Relaxed point defects in HgMo2Te4 (P-3m1)

Each is one defect in a periodic cell, named by the atoms that it adds and removes. Nearby atoms may have rearranged, and its site needn't be the most stable one. Unless it was free, the lattice is the bulk crystal's, which may come from another functional.

One interstitial Hg atom (Hg19Mo36Te72, charge -2), loosely relaxed in r2SCAN+rVV10:
127
Lattice="10.6049 0 0 5.3024 9.1841 0 0 0 33.7405" pbc="T T T"
Hg 8.846 5.114 1.249
Hg 12.395 5.112 1.256
Hg 10.617 8.201 1.259
Hg 14.167 8.194 1.331
Hg 3.528 2.049 1.41
Hg 7.087 2.047 1.393
Hg 10.616 2.038 1.356
Hg 5.312 5.14 1.386
Hg 7.062 8.201 1.353
Te 10.603 4.15 4.298
Te 8.898 7.099 4.282
Te 12.311 7.105 4.285
Te 5.284 0.968 4.428
Te 3.484 4.091 4.417
Te 7.1 4.101 4.404
Te 1.704 0.981 4.546
Te 8.848 1.002 4.535
Te 5.279 7.159 4.53
Mo 3.541 2.052 6.19
Mo 7.012 2.063 6.185
Mo 10.563 2.415 6.241
Mo 5.289 5.039 6.182
Mo 8.94 5.162 6.201
Mo 12.248 5.166 6.209
Mo 7.37 7.917 6.218
Mo 10.594 8.005 6.205
Mo 13.796 7.968 6.235
Hg 5.303 9.171 7.21
Te 5.281 0.964 7.944
Te 3.485 4.096 7.956
Te 7.108 4.104 7.965
Te 10.59 4.197 8.147
Te 8.915 7.082 8.146
Te 2.045 1.227 8.229
Te 8.513 1.198 8.196
Te 5.292 6.764 8.2
Te 12.277 7.088 8.159
Te 10.606 2.042 11.537
Te 8.83 5.098 11.545
Te 12.383 5.1 11.547
Te 7.071 8.165 11.536
Te 10.608 8.172 11.546
Te 14.146 8.167 11.537
Te 3.554 2.05 11.558
Te 7.055 2.052 11.556
Te 5.306 5.083 11.559
Mo 1.78 1.03 13.338
Mo 8.838 1.032 13.338
Mo 10.611 4.087 13.337
Mo 5.311 7.14 13.338
Mo 8.844 7.148 13.337
Mo 12.38 7.149 13.338
Mo 5.31 1.024 13.36
Mo 3.542 4.086 13.361
Mo 7.074 4.084 13.361
Te 10.607 2.042 15.13
Te 8.845 5.107 15.138
Te 12.368 5.107 15.139
Te 7.072 8.165 15.13
Te 10.607 8.157 15.139
Te 14.145 8.166 15.13
Te 3.535 2.039 15.15
Te 7.076 2.039 15.151
Te 5.305 5.108 15.151
Te 1.764 1.018 18.627
Te 5.3 1.018 18.627
Te 8.836 1.018 18.627
Te 3.532 4.08 18.627
Te 7.068 4.08 18.627
Te 10.602 4.079 18.627
Te 5.3 7.142 18.627
Te 8.835 7.141 18.627
Te 12.371 7.142 18.627
Mo 3.527 2.035 20.425
Mo 7.063 2.035 20.425
Mo 10.598 2.036 20.426
Mo 5.295 5.098 20.425
Mo 8.831 5.098 20.425
Mo 12.365 5.098 20.426
Mo 7.063 8.158 20.426
Mo 10.598 8.158 20.426
Mo 14.133 8.159 20.426
Te 1.765 1.018 22.223
Te 5.3 1.018 22.222
Te 8.835 1.019 22.223
Te 3.532 4.08 22.222
Te 7.067 4.08 22.222
Te 10.602 4.08 22.223
Te 5.3 7.141 22.223
Te 8.835 7.141 22.223
Te 12.37 7.141 22.223
Te 3.547 2.048 25.673
Te 7.082 2.048 25.671
Te 10.617 2.049 25.674
Te 5.314 5.11 25.671
Te 8.85 5.11 25.675
Te 12.383 5.11 25.672
Te 7.082 8.171 25.673
Te 10.617 8.17 25.674
Te 14.152 8.171 25.674
Mo 1.783 1.031 27.469
Mo 5.32 1.031 27.468
Mo 8.853 1.032 27.469
Mo 3.551 4.094 27.468
Mo 7.085 4.091 27.468
Mo 10.622 4.092 27.471
Mo 5.32 7.152 27.469
Mo 8.854 7.155 27.471
Mo 12.388 7.153 27.471
Te 3.546 2.048 29.267
Te 7.08 2.048 29.269
Te 10.616 2.045 29.269
Te 5.313 5.107 29.269
Te 8.847 5.108 29.268
Te 12.385 5.108 29.268
Te 7.079 8.171 29.269
Te 10.616 8.172 29.268
Te 14.152 8.17 29.268
Hg 1.775 1.01 32.419
Hg 5.304 1.037 32.407
Hg 8.83 1.009 32.409
Hg 3.561 4.052 32.406
Hg 7.052 4.053 32.406
Hg 10.611 4.051 32.363
Hg 5.302 7.12 32.408
Hg 8.829 7.142 32.364
Hg 12.371 7.129 32.362

One interstitial Hg atom (Hg19Mo36Te72, charge +1, atomic moments summing to 0.8 μB), relaxed in r2SCAN+rVV10:
127
Lattice="10.6049 0 0 5.3024 9.1841 0 0 0 33.7405" pbc="T T T"
Hg 14.403 8.295 1.419
Hg 10.482 2.122 1.508
Hg 3.961 2.425 1.546
Hg 8.593 5.127 1.475
Hg 12.29 5.164 1.471
Hg 5.275 5.432 1.454
Hg 10.921 8.256 1.539
Hg 7.467 8.477 1.485
Hg 7.12 2.075 1.571
Te 1.713 1.02 4.587
Te 5.247 0.996 4.607
Te 8.78 1 4.613
Te 3.478 4.072 4.606
Te 7.007 4.061 4.605
Te 10.543 4.068 4.603
Te 5.258 7.132 4.603
Te 8.791 7.122 4.594
Te 12.329 7.122 4.603
Mo 3.473 2.02 6.393
Mo 7.006 2.018 6.399
Mo 10.548 2.022 6.395
Mo 5.245 5.084 6.397
Mo 8.772 5.078 6.396
Mo 12.309 5.08 6.399
Mo 10.551 8.134 6.395
Mo 14.086 8.137 6.4
Mo 7.019 8.152 6.387
Te 1.714 1.004 8.191
Te 5.243 0.996 8.191
Te 8.784 1 8.192
Te 3.48 4.062 8.191
Te 7.011 4.06 8.195
Te 10.544 4.061 8.193
Te 5.259 7.127 8.191
Te 8.782 7.124 8.189
Te 12.321 7.121 8.195
Te 3.514 2.032 11.62
Te 7.049 2.031 11.619
Te 10.584 2.031 11.619
Te 5.281 5.094 11.62
Te 8.817 5.093 11.62
Te 12.352 5.093 11.62
Te 7.049 8.155 11.62
Te 10.584 8.154 11.62
Te 14.119 8.154 11.619
Mo 1.752 1.016 13.411
Mo 5.287 1.016 13.411
Mo 8.822 1.016 13.41
Mo 3.519 4.077 13.411
Mo 7.054 4.077 13.411
Mo 10.589 4.077 13.411
Mo 5.287 7.139 13.411
Mo 8.822 7.139 13.411
Mo 12.357 7.139 13.411
Te 3.515 2.032 15.202
Te 7.05 2.032 15.202
Te 10.585 2.032 15.201
Te 5.283 5.094 15.201
Te 8.818 5.093 15.201
Te 12.352 5.093 15.201
Te 7.05 8.154 15.202
Te 10.585 8.155 15.202
Te 14.12 8.155 15.201
Te 1.791 1.016 18.59
Te 5.326 1.015 18.591
Te 8.861 1.016 18.59
Te 3.559 4.077 18.59
Te 7.093 4.076 18.59
Te 10.628 4.077 18.59
Te 5.326 7.138 18.59
Te 8.861 7.139 18.59
Te 12.396 7.138 18.59
Mo 3.555 2.032 20.381
Mo 7.09 2.032 20.382
Mo 10.625 2.033 20.381
Mo 5.323 5.093 20.381
Mo 8.857 5.094 20.381
Mo 12.392 5.093 20.381
Mo 7.09 8.155 20.381
Mo 10.625 8.155 20.381
Mo 14.16 8.154 20.381
Te 1.793 1.016 22.173
Te 5.329 1.015 22.174
Te 8.865 1.015 22.173
Te 3.562 4.077 22.173
Te 7.096 4.077 22.173
Te 10.631 4.077 22.173
Te 5.329 7.138 22.172
Te 8.864 7.139 22.173
Te 12.399 7.139 22.173
Te 3.59 2.086 25.612
Te 7.125 2.075 25.609
Te 10.659 2.08 25.615
Te 5.353 5.146 25.616
Te 8.888 5.139 25.611
Te 12.425 5.142 25.616
Te 7.13 8.204 25.616
Te 10.665 8.194 25.614
Te 14.199 8.2 25.616
Mo 1.827 1.069 27.412
Mo 5.358 1.056 27.403
Mo 8.896 1.058 27.413
Mo 3.588 4.133 27.417
Mo 7.122 4.122 27.408
Mo 10.658 4.126 27.414
Mo 5.367 7.191 27.418
Mo 8.899 7.18 27.413
Mo 12.439 7.182 27.419
Te 3.594 2.086 29.195
Te 7.113 2.071 29.19
Te 10.654 2.08 29.202
Te 5.356 5.144 29.205
Te 8.878 5.131 29.207
Te 12.415 5.139 29.216
Te 7.136 8.21 29.202
Te 10.661 8.198 29.198
Te 14.203 8.201 29.218
Hg 0.233 0.31 32.412
Hg 8.129 1.481 32.404
Hg 11.01 3.562 32.437
Hg 6.514 3.915 32.439
Hg 3.572 5.162 32.412
Hg 9.732 6.077 32.442
Hg 6.793 6.916 32.443
Hg 12.644 7.694 32.414
Hg 2.907 2.161 32.471
Hg 9.767 9.005 32.46

One interstitial Hg atom (Hg19Mo36Te72, charge -1, atomic moments summing to 1 μB), loosely relaxed in r2SCAN+rVV10:
127
Lattice="10.6049 0 0 5.3024 9.1841 0 0 0 33.7405" pbc="T T T"
Hg 8.842 5.113 1.238
Hg 12.398 5.112 1.247
Hg 10.618 8.204 1.249
Hg 10.614 2.033 1.345
Hg 7.057 8.203 1.344
Hg 14.169 8.198 1.32
Hg 3.521 2.046 1.405
Hg 7.089 2.046 1.382
Hg 5.312 5.144 1.375
Te 10.602 4.148 4.294
Te 8.902 7.102 4.281
Te 12.306 7.106 4.293
Te 5.281 0.981 4.414
Te 3.485 4.084 4.413
Te 7.101 4.1 4.399
Te 8.841 0.998 4.527
Te 5.273 7.145 4.513
Te 1.7 0.975 4.551
Mo 3.544 2.049 6.192
Mo 7.006 2.063 6.182
Mo 10.548 2.407 6.238
Mo 5.288 5.034 6.18
Mo 8.94 5.161 6.2
Mo 12.258 5.152 6.211
Mo 7.35 7.901 6.215
Mo 10.591 8.044 6.209
Mo 13.81 7.968 6.239
Hg 5.307 9.174 7.222
Te 5.282 0.981 7.959
Te 3.489 4.093 7.961
Te 7.108 4.104 7.964
Te 10.59 4.193 8.144
Te 8.917 7.086 8.14
Te 2.05 1.228 8.243
Te 8.505 1.196 8.198
Te 5.287 6.758 8.202
Te 12.27 7.087 8.153
Te 10.606 2.041 11.539
Te 8.83 5.098 11.55
Te 12.382 5.1 11.55
Te 7.07 8.165 11.539
Te 10.607 8.172 11.549
Te 14.145 8.166 11.541
Te 3.553 2.05 11.566
Te 7.055 2.051 11.563
Te 5.305 5.082 11.564
Mo 1.777 1.028 13.34
Mo 8.839 1.031 13.341
Mo 10.611 4.086 13.339
Mo 5.311 7.14 13.341
Mo 8.844 7.149 13.34
Mo 12.378 7.148 13.34
Mo 5.31 1.022 13.364
Mo 3.541 4.088 13.364
Mo 7.073 4.084 13.365
Te 10.607 2.042 15.133
Te 8.846 5.107 15.141
Te 12.367 5.107 15.142
Te 7.071 8.165 15.133
Te 10.607 8.155 15.143
Te 14.144 8.165 15.131
Te 3.533 2.039 15.154
Te 7.075 2.038 15.155
Te 5.304 5.107 15.156
Te 1.765 1.019 18.628
Te 5.301 1.019 18.627
Te 8.836 1.019 18.627
Te 3.533 4.081 18.627
Te 7.069 4.081 18.627
Te 10.603 4.081 18.628
Te 5.301 7.143 18.627
Te 8.836 7.142 18.628
Te 12.372 7.143 18.627
Mo 3.529 2.036 20.425
Mo 7.065 2.036 20.424
Mo 10.599 2.037 20.426
Mo 5.297 5.098 20.424
Mo 8.832 5.098 20.426
Mo 12.367 5.098 20.425
Mo 7.064 8.159 20.426
Mo 10.6 8.159 20.425
Mo 14.134 8.159 20.426
Te 1.766 1.02 22.222
Te 5.301 1.02 22.222
Te 8.836 1.02 22.222
Te 3.534 4.081 22.222
Te 7.068 4.081 22.222
Te 10.604 4.081 22.223
Te 5.301 7.142 22.222
Te 8.837 7.142 22.222
Te 12.371 7.142 22.222
Te 3.547 2.047 25.675
Te 7.082 2.048 25.675
Te 10.617 2.048 25.676
Te 5.315 5.109 25.675
Te 8.85 5.109 25.677
Te 12.384 5.109 25.676
Te 7.082 8.17 25.676
Te 10.617 8.17 25.676
Te 14.152 8.17 25.676
Mo 1.784 1.031 27.47
Mo 5.319 1.031 27.47
Mo 8.854 1.031 27.471
Mo 3.552 4.092 27.47
Mo 7.085 4.092 27.47
Mo 10.622 4.092 27.472
Mo 5.319 7.153 27.471
Mo 8.854 7.154 27.472
Mo 12.389 7.154 27.472
Te 3.546 2.047 29.268
Te 7.081 2.047 29.269
Te 10.617 2.045 29.269
Te 5.314 5.107 29.269
Te 8.847 5.107 29.269
Te 12.386 5.107 29.269
Te 7.08 8.17 29.269
Te 10.616 8.172 29.269
Te 14.152 8.17 29.269
Hg 1.78 1.011 32.411
Hg 5.306 1.044 32.401
Hg 8.83 1.01 32.4
Hg 10.614 4.048 32.361
Hg 3.568 4.051 32.402
Hg 7.053 4.053 32.398
Hg 5.304 7.119 32.402
Hg 8.829 7.145 32.362
Hg 12.372 7.13 32.359

One interstitial Mo atom (Hg18Mo37Te72, charge +2, atomic moments summing to 1.8 μB), loosely relaxed in r2SCAN+rVV10:
127
Lattice="10.6049 0 0 5.3024 9.1841 0 0 0 33.7405" pbc="T T T"
Hg 11.297 6.467 1.017
Hg 8.512 4.058 1.145
Hg 6.425 6.319 1.206
Hg 10.186 1.703 1.304
Hg 14.127 7.882 1.39
Hg 10.208 8.968 1.377
Hg 12.462 4.019 1.482
Hg 7.111 9.012 1.475
Hg 5.502 3.663 1.577
Mo 3.557 2.006 2.702
Te 10.6 4.074 4.535
Te 8.843 7.116 4.523
Te 12.37 7.113 4.548
Te 1.752 1.007 4.61
Te 5.341 1.013 4.568
Te 8.833 1.009 4.565
Te 3.543 4.063 4.567
Te 7.097 4.074 4.582
Te 5.302 7.11 4.558
Mo 8.858 5.096 6.346
Mo 12.349 5.058 6.346
Mo 7.081 8.115 6.343
Mo 10.587 8.139 6.332
Mo 14.139 8.134 6.341
Mo 3.551 2.02 6.372
Mo 7.075 2.048 6.367
Mo 10.588 2.059 6.353
Mo 5.323 5.069 6.358
Te 1.763 1 8.138
Te 5.308 7.124 8.148
Te 12.366 7.122 8.133
Te 5.316 0.999 8.154
Te 8.844 0.998 8.153
Te 3.54 4.064 8.152
Te 7.093 4.082 8.165
Te 10.606 4.073 8.171
Te 8.847 7.135 8.155
Te 3.575 2.05 11.563
Te 7.111 2.052 11.564
Te 10.646 2.052 11.564
Te 5.343 5.113 11.564
Te 8.879 5.114 11.566
Te 12.413 5.113 11.564
Te 7.111 8.174 11.564
Te 10.646 8.173 11.565
Te 14.179 8.173 11.564
Mo 1.813 1.035 13.353
Mo 5.348 1.035 13.352
Mo 8.883 1.035 13.353
Mo 3.58 4.095 13.352
Mo 7.115 4.096 13.353
Mo 10.651 4.096 13.354
Mo 5.348 7.158 13.353
Mo 8.882 7.159 13.355
Mo 12.418 7.157 13.354
Te 3.578 2.052 15.149
Te 7.113 2.052 15.15
Te 5.345 5.113 15.149
Te 10.647 2.052 15.15
Te 8.88 5.113 15.151
Te 12.416 5.113 15.15
Te 7.112 8.175 15.151
Te 10.648 8.176 15.151
Te 14.183 8.175 15.15
Te 1.81 1.014 18.591
Te 5.344 1.015 18.591
Te 8.88 1.014 18.592
Te 3.578 4.076 18.591
Te 7.112 4.076 18.591
Te 10.647 4.076 18.592
Te 5.345 7.137 18.592
Te 8.88 7.137 18.591
Te 12.415 7.138 18.592
Mo 3.572 2.031 20.385
Mo 7.107 2.031 20.385
Mo 10.643 2.031 20.385
Mo 5.34 5.092 20.385
Mo 8.875 5.092 20.385
Mo 12.41 5.093 20.385
Mo 7.108 8.154 20.385
Mo 10.642 8.154 20.385
Mo 14.177 8.154 20.386
Te 1.809 1.015 22.177
Te 5.344 1.015 22.177
Te 8.879 1.015 22.177
Te 3.577 4.076 22.177
Te 7.111 4.076 22.177
Te 10.647 4.076 22.177
Te 5.344 7.138 22.177
Te 8.879 7.138 22.177
Te 12.414 7.137 22.177
Te 7.125 2.048 25.625
Te 3.598 2.052 25.621
Te 10.671 2.056 25.622
Te 5.359 5.116 25.617
Te 8.898 5.111 25.613
Te 12.437 5.113 25.625
Te 7.13 8.181 25.627
Te 10.661 8.175 25.616
Te 14.199 8.179 25.613
Mo 1.836 1.048 27.427
Mo 5.356 1.026 27.425
Mo 8.909 1.036 27.416
Mo 3.605 4.091 27.423
Mo 7.133 4.101 27.413
Mo 10.666 4.099 27.42
Mo 8.905 7.15 27.416
Mo 5.356 7.163 27.417
Mo 12.434 7.166 27.416
Te 7.13 2.049 29.192
Te 3.597 2.051 29.229
Te 10.66 2.062 29.218
Te 5.366 5.118 29.202
Te 8.891 5.106 29.206
Te 12.433 5.117 29.2
Te 7.129 8.17 29.197
Te 10.657 8.161 29.212
Te 14.19 8.179 29.203
Hg 1.301 0.591 32.119
Hg 5.648 0.454 32.244
Hg 6.726 3.682 32.224
Hg 3.527 4.598 32.231
Hg 10.7 4.288 32.254
Hg 4.89 7.247 32.309
Hg 8.694 1.005 32.401
Hg 8.384 6.656 32.46
Hg 3.373 2.029 33.544

One interstitial Mo atom (Hg18Mo37Te72, charge -2), loosely relaxed in r2SCAN+rVV10:
127
Lattice="10.6049 0 0 5.3024 9.1841 0 0 0 33.7405" pbc="T T T"
Hg 8.838 5.094 1.227
Hg 7.017 2.065 1.335
Hg 10.614 2.055 1.344
Hg 5.33 5.098 1.33
Hg 12.427 5.132 1.253
Hg 7.115 8.196 1.329
Hg 10.64 8.221 1.264
Hg 14.165 8.187 1.319
Hg 3.589 2.079 1.395
Te 10.64 4.19 4.308
Te 8.972 7.081 4.304
Te 8.757 1.069 4.425
Te 3.522 4.092 4.432
Te 5.43 7.064 4.364
Te 12.322 7.098 4.359
Te 1.803 0.972 4.451
Te 5.299 0.989 4.491
Te 7.127 4.094 4.472
Mo 15.774 9.107 6.126
Mo 3.543 2.07 6.233
Mo 10.545 2.424 6.226
Mo 5.29 5.043 6.219
Mo 7.388 7.874 6.221
Mo 7.031 2.069 6.268
Mo 12.314 5.104 6.265
Mo 8.963 5.167 6.254
Mo 10.545 8.047 6.279
Mo 13.591 8.073 6.402
Te 1.742 0.978 7.94
Te 5.267 1.007 8.043
Te 8.777 1.082 8.037
Te 3.533 4.071 8.045
Te 7.091 4.114 8.027
Te 5.255 7.095 7.973
Te 10.609 4.148 8.184
Te 8.889 7.076 8.206
Te 12.2 7.015 8.284
Te 3.531 2.043 11.531
Te 7.063 2.048 11.53
Te 10.604 2.043 11.54
Te 5.301 5.103 11.535
Te 7.067 8.169 11.538
Te 14.136 8.167 11.537
Te 8.833 5.104 11.551
Te 12.378 5.098 11.555
Te 10.599 8.175 11.553
Mo 1.772 1.028 13.341
Mo 5.301 1.036 13.341
Mo 8.834 1.03 13.336
Mo 3.542 4.08 13.342
Mo 7.071 4.086 13.341
Mo 10.607 4.086 13.343
Mo 5.305 7.15 13.338
Mo 8.835 7.151 13.343
Mo 12.375 7.151 13.341
Te 3.533 2.044 15.141
Te 7.068 2.044 15.136
Te 10.6 2.042 15.135
Te 5.301 5.106 15.135
Te 8.836 5.105 15.138
Te 12.373 5.105 15.136
Te 7.066 8.168 15.136
Te 10.603 8.169 15.136
Te 14.138 8.168 15.133
Te 1.765 1.019 18.625
Te 5.3 1.019 18.625
Te 8.835 1.019 18.626
Te 3.532 4.081 18.625
Te 7.067 4.081 18.625
Te 10.603 4.081 18.626
Te 5.3 7.142 18.625
Te 8.835 7.142 18.626
Te 12.37 7.142 18.625
Mo 3.528 2.036 20.424
Mo 7.063 2.037 20.424
Mo 10.599 2.036 20.424
Mo 5.296 5.098 20.424
Mo 8.83 5.099 20.424
Mo 12.366 5.099 20.424
Mo 7.063 8.16 20.424
Mo 10.599 8.16 20.424
Mo 14.132 8.159 20.424
Te 1.766 1.019 22.222
Te 5.3 1.019 22.222
Te 8.835 1.019 22.222
Te 3.533 4.08 22.222
Te 7.068 4.08 22.222
Te 10.602 4.081 22.222
Te 5.3 7.142 22.221
Te 8.835 7.142 22.222
Te 12.37 7.142 22.223
Te 3.55 2.047 25.665
Te 7.084 2.048 25.665
Te 10.62 2.048 25.664
Te 5.317 5.109 25.664
Te 8.852 5.109 25.666
Te 12.386 5.11 25.665
Te 7.084 8.17 25.664
Te 10.618 8.169 25.665
Te 14.155 8.171 25.666
Mo 1.785 1.029 27.46
Mo 5.322 1.028 27.461
Mo 8.857 1.032 27.462
Mo 3.555 4.093 27.46
Mo 7.086 4.092 27.462
Mo 10.624 4.091 27.462
Mo 5.323 7.151 27.461
Mo 8.856 7.153 27.463
Mo 12.39 7.154 27.461
Te 3.548 2.046 29.256
Te 7.083 2.046 29.258
Te 10.62 2.045 29.26
Te 5.315 5.108 29.26
Te 8.851 5.107 29.26
Te 12.387 5.109 29.258
Te 7.082 8.17 29.26
Te 10.619 8.17 29.259
Te 14.154 8.17 29.258
Hg 10.618 4.06 32.349
Hg 12.381 7.142 32.34
Hg 1.795 1.026 32.435
Hg 5.289 1.02 32.367
Hg 8.825 1.01 32.394
Hg 7.039 4.042 32.368
Hg 3.552 4.058 32.378
Hg 5.322 7.136 32.394
Hg 8.831 7.136 32.351

One interstitial Mo atom (Hg18Mo37Te72, charge +1, atomic moments summing to 0.9 μB), relaxed in r2SCAN+rVV10:
127
Lattice="10.6049 0 0 5.3024 9.1841 0 0 0 33.7405" pbc="T T T"
Hg 11.263 6.364 0.997
Hg 8.53 4.048 1.141
Hg 6.408 6.305 1.186
Hg 10.111 1.589 1.294
Hg 14.083 7.806 1.343
Hg 10.243 8.914 1.435
Hg 7.172 8.999 1.495
Hg 5.529 3.617 1.612
Hg 12.36 3.874 1.569
Mo 3.592 1.981 2.728
Te 5.329 1.013 4.544
Te 8.836 1.012 4.532
Te 3.555 4.084 4.523
Te 10.604 4.078 4.531
Te 5.317 7.13 4.537
Te 8.847 7.127 4.504
Te 12.365 7.122 4.527
Te 1.789 1.029 4.559
Te 7.101 4.078 4.569
Mo 3.558 2.044 6.349
Mo 7.081 2.041 6.341
Mo 10.596 2.053 6.325
Mo 5.32 5.081 6.335
Mo 8.861 5.109 6.332
Mo 12.366 5.067 6.324
Mo 7.103 8.131 6.324
Mo 10.58 8.136 6.322
Mo 14.139 8.146 6.31
Te 1.774 1.011 8.111
Te 5.32 1.005 8.131
Te 8.85 0.998 8.128
Te 3.548 4.081 8.135
Te 7.095 4.081 8.14
Te 10.614 4.072 8.137
Te 5.309 7.14 8.12
Te 8.848 7.136 8.144
Te 12.378 7.13 8.112
Te 3.576 2.046 11.581
Te 7.112 2.046 11.582
Te 10.646 2.046 11.583
Te 5.345 5.108 11.582
Te 8.88 5.108 11.584
Te 12.414 5.108 11.583
Te 7.112 8.169 11.583
Te 10.647 8.168 11.583
Te 14.181 8.168 11.582
Mo 1.814 1.03 13.374
Mo 5.348 1.03 13.374
Mo 8.884 1.029 13.374
Mo 3.581 4.091 13.373
Mo 7.116 4.091 13.374
Mo 10.652 4.09 13.375
Mo 5.349 7.153 13.374
Mo 8.884 7.153 13.375
Mo 12.419 7.152 13.375
Te 3.578 2.047 15.169
Te 7.113 2.046 15.169
Te 10.648 2.046 15.169
Te 5.346 5.108 15.169
Te 8.881 5.108 15.169
Te 12.416 5.107 15.17
Te 7.113 8.17 15.17
Te 10.648 8.17 15.17
Te 14.183 8.169 15.17
Te 1.812 1.025 18.577
Te 5.347 1.025 18.577
Te 8.882 1.025 18.577
Te 3.58 4.087 18.577
Te 7.114 4.086 18.577
Te 10.649 4.087 18.577
Te 5.346 7.148 18.577
Te 8.881 7.147 18.577
Te 12.417 7.148 18.577
Mo 3.575 2.041 20.371
Mo 7.11 2.042 20.371
Mo 10.645 2.042 20.371
Mo 5.343 5.103 20.371
Mo 8.877 5.103 20.371
Mo 12.413 5.103 20.371
Mo 7.11 8.164 20.371
Mo 10.645 8.164 20.371
Mo 14.18 8.165 20.371
Te 1.812 1.025 22.163
Te 5.346 1.025 22.163
Te 8.882 1.026 22.164
Te 3.579 4.086 22.163
Te 7.114 4.086 22.164
Te 10.649 4.086 22.163
Te 5.347 7.148 22.163
Te 8.881 7.147 22.164
Te 12.416 7.147 22.164
Te 7.115 2.047 25.626
Te 3.588 2.051 25.627
Te 10.664 2.056 25.625
Te 5.35 5.116 25.62
Te 8.888 5.11 25.615
Te 12.427 5.113 25.628
Te 7.122 8.18 25.629
Te 10.653 8.175 25.62
Te 14.191 8.179 25.616
Mo 1.827 1.045 27.43
Mo 5.348 1.026 27.429
Mo 8.9 1.036 27.418
Mo 3.596 4.092 27.426
Mo 7.122 4.1 27.415
Mo 10.656 4.099 27.422
Mo 8.896 7.149 27.418
Mo 5.35 7.162 27.419
Mo 12.426 7.167 27.417
Te 7.122 2.05 29.201
Te 3.589 2.051 29.234
Te 10.652 2.06 29.222
Te 5.358 5.118 29.211
Te 8.88 5.105 29.215
Te 12.422 5.118 29.203
Te 7.123 8.168 29.205
Te 10.649 8.16 29.219
Te 14.184 8.179 29.209
Hg 1.315 0.635 32.17
Hg 6.706 3.733 32.248
Hg 5.657 0.46 32.305
Hg 10.69 4.282 32.262
Hg 3.463 4.639 32.283
Hg 4.938 7.255 32.305
Hg 8.685 1.018 32.37
Hg 8.442 6.734 32.494
Hg 3.421 2.05 33.604

One interstitial Mo atom (Hg18Mo37Te72, charge -1, atomic moments summing to 0.9 μB), loosely relaxed in r2SCAN+rVV10:
127
Lattice="10.6049 0 0 5.3024 9.1841 0 0 0 33.7405" pbc="T T T"
Hg 8.833 5.092 1.215
Hg 12.443 5.143 1.245
Hg 7.017 2.063 1.328
Hg 10.622 2.061 1.331
Hg 5.328 5.097 1.318
Hg 7.114 8.201 1.32
Hg 10.654 8.226 1.255
Hg 14.183 8.194 1.313
Hg 3.584 2.075 1.389
Te 10.634 4.209 4.302
Te 8.949 7.093 4.292
Te 12.295 7.095 4.34
Te 8.8 1.098 4.414
Te 3.521 4.091 4.444
Te 5.381 7.063 4.405
Te 1.78 1.016 4.466
Te 5.299 0.991 4.475
Te 7.119 4.094 4.48
Mo 3.55 2.065 6.238
Mo 10.553 2.431 6.214
Mo 5.285 5.04 6.237
Mo 8.961 5.173 6.248
Mo 7.375 7.874 6.225
Mo 15.782 9.105 6.162
Mo 7.041 2.049 6.256
Mo 12.305 5.109 6.26
Mo 10.536 8.056 6.268
Mo 13.609 7.995 6.381
Te 1.746 0.989 7.952
Te 5.276 1.004 8.037
Te 8.796 1.066 8.034
Te 7.099 4.099 8.023
Te 5.264 7.083 7.999
Te 3.524 4.07 8.051
Te 10.602 4.153 8.178
Te 8.881 7.08 8.204
Te 12.176 7.021 8.283
Te 3.528 2.041 11.535
Te 7.062 2.046 11.538
Te 5.299 5.1 11.539
Te 7.062 8.165 11.548
Te 14.133 8.165 11.543
Te 10.601 2.041 11.55
Te 8.831 5.1 11.557
Te 12.372 5.096 11.563
Te 10.596 8.174 11.561
Mo 1.77 1.027 13.348
Mo 5.296 1.036 13.346
Mo 8.833 1.026 13.343
Mo 3.539 4.078 13.347
Mo 7.068 4.087 13.347
Mo 5.298 7.146 13.343
Mo 8.833 7.147 13.348
Mo 12.373 7.15 13.346
Mo 10.602 4.084 13.352
Te 3.529 2.042 15.147
Te 7.063 2.042 15.14
Te 10.597 2.039 15.141
Te 5.296 5.104 15.14
Te 8.831 5.104 15.145
Te 12.37 5.103 15.139
Te 7.061 8.163 15.139
Te 10.599 8.168 15.138
Te 14.135 8.166 15.139
Te 1.767 1.02 18.626
Te 5.303 1.021 18.627
Te 8.837 1.02 18.626
Te 3.535 4.082 18.626
Te 7.07 4.082 18.626
Te 10.605 4.082 18.626
Te 5.302 7.144 18.626
Te 8.838 7.144 18.626
Te 12.373 7.143 18.627
Mo 3.531 2.038 20.424
Mo 7.066 2.038 20.424
Mo 10.601 2.037 20.424
Mo 5.298 5.099 20.424
Mo 8.833 5.099 20.424
Mo 12.369 5.098 20.424
Mo 7.066 8.16 20.424
Mo 10.6 8.16 20.424
Mo 14.136 8.16 20.424
Te 1.768 1.02 22.22
Te 5.303 1.021 22.22
Te 8.838 1.021 22.221
Te 3.536 4.082 22.22
Te 7.07 4.082 22.22
Te 10.605 4.082 22.22
Te 5.303 7.144 22.22
Te 8.837 7.143 22.22
Te 12.373 7.143 22.22
Te 3.549 2.047 25.665
Te 7.085 2.047 25.665
Te 10.619 2.047 25.666
Te 5.317 5.109 25.665
Te 8.852 5.108 25.667
Te 12.385 5.109 25.665
Te 7.084 8.17 25.665
Te 10.619 8.168 25.665
Te 14.155 8.17 25.666
Mo 1.786 1.03 27.459
Mo 5.322 1.029 27.458
Mo 8.857 1.031 27.46
Mo 3.553 4.093 27.458
Mo 7.088 4.091 27.459
Mo 10.624 4.09 27.461
Mo 5.323 7.153 27.46
Mo 8.855 7.154 27.461
Mo 12.391 7.153 27.46
Te 3.549 2.046 29.254
Te 7.083 2.045 29.256
Te 10.619 2.044 29.259
Te 5.316 5.107 29.257
Te 8.851 5.107 29.258
Te 12.387 5.107 29.257
Te 7.083 8.17 29.259
Te 10.619 8.169 29.257
Te 14.155 8.169 29.257
Hg 10.625 4.061 32.346
Hg 12.382 7.139 32.335
Hg 1.807 1.032 32.42
Hg 5.294 1.024 32.356
Hg 8.833 1.011 32.39
Hg 7.042 4.04 32.355
Hg 3.56 4.054 32.364
Hg 5.327 7.137 32.384
Hg 8.84 7.142 32.35
